Relaxed structures: Au(111) on LiTaO3(11−20) (lithium niobate structure)

The metal film is strained to fit the substrate, and the learned potential PET-MAD placed it. DFT then relaxed the substrate's upper half and the film's two nearest planes, with the rest of the film rigid.

The substrate's slab alone (16 Li, 48 O and 16 Ta atoms), relaxed in r2SCAN+rVV10:
80
Lattice="-7.4793 0 0 -0.9627 -10.8698 0 0 0 31.0524" pbc="T T F"
Li -7.184 -6.953 5.5
Li -6.702 -1.518 5.5
O -6.428 -10.723 5.868
O -5.947 -5.289 5.868
O -8.168 -8.505 6.185
O -7.687 -3.07 6.185
O -1.054 -5.984 6.548
O -0.573 -0.549 6.548
Ta -7.628 -10.15 7.097
O -3.704 -7.388 7.128
Ta -7.146 -4.715 7.097
O -3.223 -1.953 7.128
Li -4.516 -5.701 7.16
Li -4.035 -0.266 7.16
Ta -1.928 -7.529 7.436
Ta -1.447 -2.094 7.436
O -1.874 -9.339 8.319
O -6.279 -6.158 8.332
O -1.393 -3.904 8.319
O -5.798 -0.723 8.332
Li -5.259 -7.844 8.436
Li -4.778 -2.409 8.436
O -6.71 -9.068 8.541
O -6.229 -3.633 8.541
O -1.607 -6.696 9.078
O -1.125 -1.261 9.078
O -4.372 -10.392 9.152
O -3.891 -4.957 9.152
Ta -6.298 -10.577 9.916
Ta -2.632 -10.341 9.919
Ta -5.816 -5.142 9.916
Ta -2.151 -4.906 9.919
Li -8.123 -8.188 9.97
Li -7.641 -2.754 9.97
O -8.1 -10.352 10.551
O -7.619 -4.917 10.551
O -2.759 -8.691 10.812
O -2.277 -3.256 10.812
O -5.43 -6.703 10.91
O -4.948 -1.268 10.91
O -5.645 -9.456 11.465
O -2.598 -5.939 11.518
O -5.164 -4.021 11.465
O -2.116 -0.504 11.518
O -7.846 -7.616 11.838
O -7.365 -2.181 11.838
Li -4.378 -5.607 12.31
Li -3.897 -0.172 12.31
Li -7.874 -5.468 12.387
Li -7.392 -0.034 12.387
Ta -6.055 -7.939 12.514
Ta -2.318 -7.625 12.47
Ta -5.574 -2.504 12.514
Ta -1.837 -2.19 12.47
O -4.128 -7.67 13.117
O -3.647 -2.235 13.117
O -1.871 -9.419 13.286
O -6.179 -6.014 13.346
O -1.389 -3.985 13.286
O -5.698 -0.58 13.346
O -1.703 -6.611 13.993
O -1.221 -1.176 13.993
O -6.552 -8.743 14.15
O -6.07 -3.308 14.15
O -4.337 -10.209 14.923
Ta -2.37 -10.136 14.927
O -3.855 -4.774 14.923
Ta -1.889 -4.701 14.927
Ta -6.289 -10.748 15.025
Ta -5.808 -5.313 15.025
Li -8.12 -7.683 15.246
Li -7.639 -2.248 15.246
Li -4.203 -8.035 15.277
Li -3.721 -2.6 15.277
O -8.108 -10.636 15.699
O -7.627 -5.201 15.699
O -2.366 -8.564 15.828
O -1.885 -3.129 15.828
O -5.395 -6.776 15.952
O -4.914 -1.341 15.952

The strained film alone (44 Au atoms), relaxed in r2SCAN+rVV10:
44
Lattice="-7.4793 0 0 -0.9627 -10.8698 0 0 0 31.0524" pbc="T T F"
Au -5.11 -9.899 18.263
Au -7.743 -8.911 18.263
Au -2.896 -7.923 18.263
Au -5.528 -6.935 18.263
Au -0.681 -5.947 18.263
Au -3.313 -4.959 18.263
Au -5.945 -3.97 18.263
Au -1.098 -2.982 18.263
Au -3.73 -1.994 18.263
Au -6.363 -1.006 18.263
Au -1.515 -0.018 18.263
Au -6.758 -10.286 20.623
Au -1.911 -9.298 20.623
Au -4.543 -8.309 20.623
Au -7.175 -7.321 20.623
Au -2.328 -6.333 20.623
Au -4.961 -5.345 20.623
Au -7.593 -4.357 20.623
Au -2.746 -3.369 20.623
Au -5.378 -2.38 20.623
Au -0.531 -1.392 20.623
Au -3.163 -0.404 20.623
Au -8.403 -10.662 22.94
Au -3.556 -9.673 22.94
Au -6.188 -8.685 22.94
Au -1.341 -7.697 22.94
Au -3.973 -6.709 22.94
Au -6.605 -5.721 22.94
Au -1.758 -4.733 22.94
Au -4.39 -3.744 22.94
Au -7.023 -2.756 22.94
Au -2.176 -1.768 22.94
Au -4.808 -0.78 22.94
Au -5.171 -10.003 25.307
Au -7.804 -9.015 25.307
Au -2.956 -8.026 25.307
Au -5.589 -7.038 25.307
Au -0.742 -6.05 25.307
Au -3.374 -5.062 25.307
Au -6.006 -4.074 25.307
Au -1.159 -3.086 25.307
Au -3.791 -2.097 25.307
Au -6.423 -1.109 25.307
Au -1.576 -0.121 25.307
